Crystal record: LaPt2Au2 (Immm)

LaPt2Au2 was derived from LaAu4 (I4/mmm; itself a constructed crystal) by replacing 50% of the Au by Pt in an ordered pattern.

We optimised the atoms and lattice with plane-wave PBEsol in our DFT code, keeping the symmetry. For comparison we relaxed it with the hybrid HSE06 (our DFT code), the machine-learned potential PET-MAD-S 1.6 and r2SCAN (our DFT code).

Computing times, on virtual CPUs of a shared AMD EPYC server
Method | k-points | One run
PBEsol (our DFT code) | 9×9×9 | 42 s on 1 CPU
r2SCAN (our DFT code) | 9×9×9 | 33 s on 1 CPU
MS-B86bl (VASP) | 9×9×9 | not given
HSE06 (our DFT code) | 7×7×7 | 54 s on 4 CPUs
PET-MAD-S 1.6 | n/a | under 1 s on 1 CPU
One run is the wall time to compute the 5-atom cell from scratch, at fixed geometry with those k-points, plus any analysis of its bands, orbitals and charges, which differs between methods.

A machine-learned potential finds that this structure, once disturbed, distorts and gains at least 45 meV per atom. HSE06 tends to make a metal's bands too wide and its moments too large, so a GGA is often nearer to measurement. The density of states is a broadened average over interpolated bands, and can be 20% or more from the value at the Fermi level itself.

The crystal is orthorhombic (Immm). Its primitive cell in JSON:
{"lattice_angstrom": [[-3.0141, 3.4093, 2.4115], [3.0141, -3.4093, 2.4115], [3.0141, 3.4093, -2.4115]], "species": ["La", "Pt", "Pt", "Au", "Au"], "fractional": [[0.0, 0.0, 0.0], [0.5, 0.211, 0.711], [0.5, 0.789, 0.289], [0.1926, 0.5, 0.6926], [0.8074, 0.5, 0.3074]]}

At 0 K, PBEsol finds no imaginary vibration at the zone centre, though PET-MAD-S 1.6 finds almost no stiffness against one strain.

Property | PBEsol | HSE06 | PET-MAD-S 1.6 | r2SCAN
Formation energy (eV/atom) | −0.532 | −0.644 | −0.619 | −0.639
Volume per atom (Å³) | 19.82 | 20.48 | 20.36 | 20.48
Bulk modulus (GPa) | 141 | 126 | n/a | 130
Density of states within 0.4 eV of E_F (states/eV per atom) | 0.38 | 0.26 | n/a | 0.33
Shear modulus (GPa) | 20 | 22 | n/a | 17
Debye temperature from elasticity (K) | 142 | 148 | n/a | 133

It has no band gap in PBEsol. It has none in HSE06 either. Local-orbital vdW-DF in the program SIESTA disagrees on the volume per atom, giving 21.95 Å³.